Relaxed surfaces of AlSi2Ti3Ru6 (Immm)

Miller indices refer to the conventional cell with roughly a = 4.2 Å, b = 12.7 Å, c = 6.0 Å. A slab's termination, or an adsorbate's site, needn't be the most stable one. Unless it was free, the lattice is the bulk crystal's, which may come from another functional.

A (100) slab (5 Al, 30 Ru, 10 Si and 15 Ti atoms), relaxed in r2SCAN:
60
Lattice="5.9922 0 0 0 12.7066 0 0 0 23.1757" pbc="T T F"
Al 2.996 6.353 7.289
Ru 1.594 0 7.416
Ru 4.398 0 7.416
Ti 0 2.101 7.363
Si 2.996 2.106 7.411
Ru 1.544 4.186 7.442
Ru 4.448 4.186 7.442
Ti 0 6.353 7.382
Ru 1.544 8.52 7.442
Ru 4.448 8.52 7.442
Ti 0 10.605 7.363
Si 2.996 10.6 7.411
Ru 1.462 6.353 9.449
Ru 4.53 6.353 9.449
Al 0 0 9.455
Ti 2.996 0 9.482
Ru 1.489 2.131 9.472
Ru 4.503 2.131 9.472
Si 0 4.235 9.451
Ti 2.996 4.24 9.467
Si 0 8.471 9.451
Ti 2.996 8.467 9.467
Ru 1.489 10.576 9.472
Ru 4.503 10.576 9.472
Ru 1.524 0 11.588
Ru 4.468 0 11.588
Ti 0 2.108 11.588
Si 2.996 2.119 11.588
Ru 1.483 4.215 11.588
Ru 4.509 4.215 11.588
Ti 0 6.353 11.588
Al 2.996 6.353 11.588
Ru 1.483 8.492 11.588
Ru 4.509 8.492 11.588
Ti 0 10.599 11.588
Si 2.996 10.587 11.588
Al 0 0 13.721
Ti 2.996 0 13.694
Ru 1.489 2.131 13.704
Ru 4.503 2.131 13.704
Si 0 4.235 13.725
Ti 2.996 4.24 13.709
Ru 1.462 6.353 13.726
Ru 4.53 6.353 13.726
Si 0 8.471 13.725
Ti 2.996 8.467 13.709
Ru 1.489 10.576 13.704
Ru 4.503 10.576 13.704
Ru 1.544 4.186 15.734
Ru 4.448 4.186 15.734
Ru 1.544 8.52 15.734
Ru 4.448 8.52 15.734
Ru 1.594 0 15.759
Ru 4.398 0 15.759
Ti 0 2.101 15.813
Si 2.996 2.106 15.765
Ti 0 6.353 15.794
Ti 0 10.605 15.813
Si 2.996 10.6 15.765
Al 2.996 6.353 15.887

A (010) slab (2 Al, 12 Ru, 4 Si and 6 Ti atoms), relaxed in r2SCAN:
24
Lattice="4.2379 0 0 0 5.9922 0 0 0 25.332" pbc="T T F"
Ti 2.119 0 7.385
Ru 0 1.589 7.416
Si 2.119 2.996 7.432
Ru 0 4.403 7.416
Al 0 0 9.466
Ru 2.119 1.501 9.481
Ti 0 2.996 9.495
Ru 2.119 4.491 9.481
Ti 2.119 0 11.605
Ru 0 1.51 11.626
Si 2.119 2.996 11.624
Ru 0 4.483 11.626
Si 0 0 13.708
Ru 2.119 1.486 13.706
Ti 0 2.996 13.727
Ru 2.119 4.506 13.706
Ti 2.119 0 15.837
Ru 0 1.495 15.851
Al 2.119 2.996 15.866
Ru 0 4.498 15.851
Si 0 0 17.9
Ru 2.119 1.407 17.916
Ti 0 2.996 17.947
Ru 2.119 4.585 17.916

A (132) slab (5 Al, 30 Ru, 10 Si and 15 Ti atoms), relaxed in r2SCAN:
60
Lattice="7.3369 0 0 -0.0009 10.38 0 0 0 23.2121" pbc="T T F"
Al 6.114 3.461 7.289
Ti 1.229 1.716 7.385
Ti 3.661 5.209 7.394
Ru 6.209 6.061 7.413
Si 1.226 6.926 7.438
Ru 3.573 7.85 7.442
Ti 6.105 8.645 7.386
Si 3.657 10.376 7.437
Ru 6.056 0.854 7.451
Ru 3.675 2.529 7.459
Ru 1.218 4.383 7.463
Ru 1.265 9.475 7.483
Ru 2.411 0.876 9.474
Ti 4.897 1.735 9.474
Ru 0.019 2.582 9.474
Si 2.446 3.46 9.464
Ru 4.871 4.327 9.474
Ti 7.322 5.192 9.476
Ru 2.437 6.042 9.498
Al 4.89 6.923 9.476
Ru 0.004 7.804 9.5
Ti 2.447 8.644 9.518
Ru 4.917 9.514 9.476
Si 7.33 10.379 9.471
Al 3.666 0.001 11.606
Ru 6.14 0.875 11.594
Ti 1.222 1.735 11.595
Ru 3.677 2.616 11.57
Si 6.113 3.463 11.591
Ru 1.205 4.333 11.581
Ti 3.666 5.191 11.606
Ru 6.126 6.048 11.631
Si 1.219 6.919 11.621
Ru 3.655 7.766 11.642
Ti 6.11 8.647 11.617
Ru 1.192 9.507 11.618
Si 0.001 0.003 13.741
Ru 2.415 0.867 13.736
Ti 4.884 1.738 13.694
Ru 7.327 2.578 13.712
Al 2.442 3.459 13.736
Ru 4.895 4.339 13.714
Ti 0.01 5.189 13.736
Ru 2.46 6.055 13.738
Si 4.885 6.921 13.748
Ru 7.312 7.8 13.739
Ti 2.435 8.647 13.738
Ru 4.921 9.506 13.738
Ru 6.067 0.907 15.729
Ru 6.113 5.999 15.749
Si 3.674 0.006 15.775
Ti 1.226 1.736 15.826
Ru 3.758 2.532 15.77
Si 6.105 3.456 15.774
Ru 1.123 4.32 15.799
Ti 3.67 5.173 15.818
Ru 3.656 7.853 15.753
Ti 6.102 8.666 15.827
Ru 1.275 9.528 15.761
Al 1.217 6.921 15.923

A (110) slab (6 Al, 36 Ru, 12 Si and 18 Ti atoms), relaxed in r2SCAN:
72
Lattice="5.9922 0 0 0 13.3946 0 0 0 26.7605" pbc="T T F"
Al 0 0.126 7.427
Ti 2.996 0.138 7.472
Ru 1.486 2.024 8.134
Ru 4.506 2.024 8.134
Ru 1.537 8.712 8.219
Ru 4.455 8.712 8.219
Ti 0 10.581 8.64
Ti 2.996 4.094 8.748
Si 0 4.002 8.776
Si 2.996 10.649 8.789
Ru 1.53 12.671 9.278
Ru 4.462 12.671 9.278
Ru 1.391 6.038 9.352
Ru 4.602 6.038 9.352
Ti 0 1.34 10.046
Si 2.996 1.339 10.042
Ti 2.996 8.001 10.04
Si 0 8.069 10.074
Ru 1.505 3.353 10.705
Ru 4.487 3.353 10.705
Ru 1.499 10.04 10.701
Ru 4.493 10.04 10.701
Ti 0 5.357 11.365
Al 2.996 5.383 11.351
Al 0 12.065 11.366
Ti 2.996 12.053 11.37
Ru 1.512 0.694 12.035
Ru 4.48 0.694 12.035
Ru 1.487 7.389 12.054
Ru 4.505 7.389 12.054
Si 0 2.683 12.734
Ti 2.996 2.693 12.725
Ti 0 9.39 12.718
Si 2.996 9.385 12.726
Ru 1.472 4.686 13.385
Ru 4.52 4.686 13.385
Ru 1.524 11.383 13.375
Ru 4.468 11.383 13.375
Si 0 6.685 14.035
Ti 2.996 6.68 14.043
Ti 0 13.376 14.035
Si 2.996 13.387 14.027
Ru 1.484 1.981 14.726
Ru 4.508 1.981 14.726
Ru 1.509 8.681 14.706
Ru 4.483 8.681 14.706
Ti 0 4.016 15.39
Al 2.996 4.005 15.394
Al 0 10.687 15.409
Ti 2.996 10.713 15.396
Ru 1.497 6.03 16.059
Ru 4.495 6.03 16.059
Ru 1.491 12.716 16.055
Ru 4.501 12.716 16.055
Si 0 1.336 16.719
Ti 2.996 1.335 16.715
Si 2.996 8 16.686
Ti 0 8.068 16.721
Ru 1.606 10.032 17.409
Ru 4.387 10.032 17.409
Ru 1.466 3.399 17.483
Ru 4.526 3.399 17.483
Si 0 5.42 17.972
Ti 0 11.976 18.012
Si 2.996 12.067 17.985
Ti 2.996 5.489 18.121
Ru 1.459 7.358 18.542
Ru 4.534 7.358 18.542
Ru 1.51 0.651 18.626
Ru 4.482 0.651 18.626
Ti 0 2.537 19.288
Al 2.996 2.549 19.333

A (121) slab (4 Al, 24 Ru, 8 Si and 12 Ti atoms), relaxed in r2SCAN with the first 18 atoms held:
48
Lattice="7.3369 0 0 1.2231 7.2367 0 0 0 26.6024" pbc="T T F"
Ti 3.673 4.342 11.156
Ru 6.123 5.189 11.393
Si 1.22 5.997 11.658
Ru 3.653 6.836 11.896
Ti 4.89 0.414 12.165
Ru 7.349 1.229 12.435
Si 2.445 2.068 12.673
Ru 4.879 2.877 12.938
Ti 7.329 3.724 13.175
Ru 2.42 4.544 13.427
Al 4.889 5.377 13.685
Ru 7.358 6.21 13.942
Ti 2.449 7.03 14.194
Ru 3.676 0.641 14.432
Si 6.11 1.449 14.697
Ru 1.206 2.288 14.935
Ti 3.666 3.103 15.204
Ru 6.125 3.918 15.474
Ru 5.911 6.412 7.645
Al 7.247 0.001 7.676
Ru 2.475 0.875 8.032
Ti 4.878 1.707 8.187
Ru 7.405 2.451 8.397
Si 2.455 3.277 8.723
Ru 4.792 4.191 8.9
Ti 7.346 4.966 9.088
Ru 2.441 5.747 9.326
Si 4.841 6.652 9.727
Ru 6.074 0.215 9.918
Ti 1.19 1.039 10.126
Ru 3.653 1.865 10.421
Al 6.117 2.72 10.632
Ru 1.238 3.535 10.917
Si 1.2 4.742 15.714
Ru 3.629 5.552 16.005
Ti 6.126 6.412 16.18
Ru 8.558 7.231 16.442
Al 2.442 0.814 16.705
Ru 4.924 1.688 16.999
Ti 7.337 2.496 17.346
Ru 2.501 3.293 17.52
Si 4.915 4.176 17.673
Ru 7.311 5.022 17.903
Ti 2.475 5.791 18.241
Ru 5.033 6.659 18.422
Si 6.172 0.166 18.64
Ru 1.165 0.935 18.893
Ti 3.725 1.789 19.091
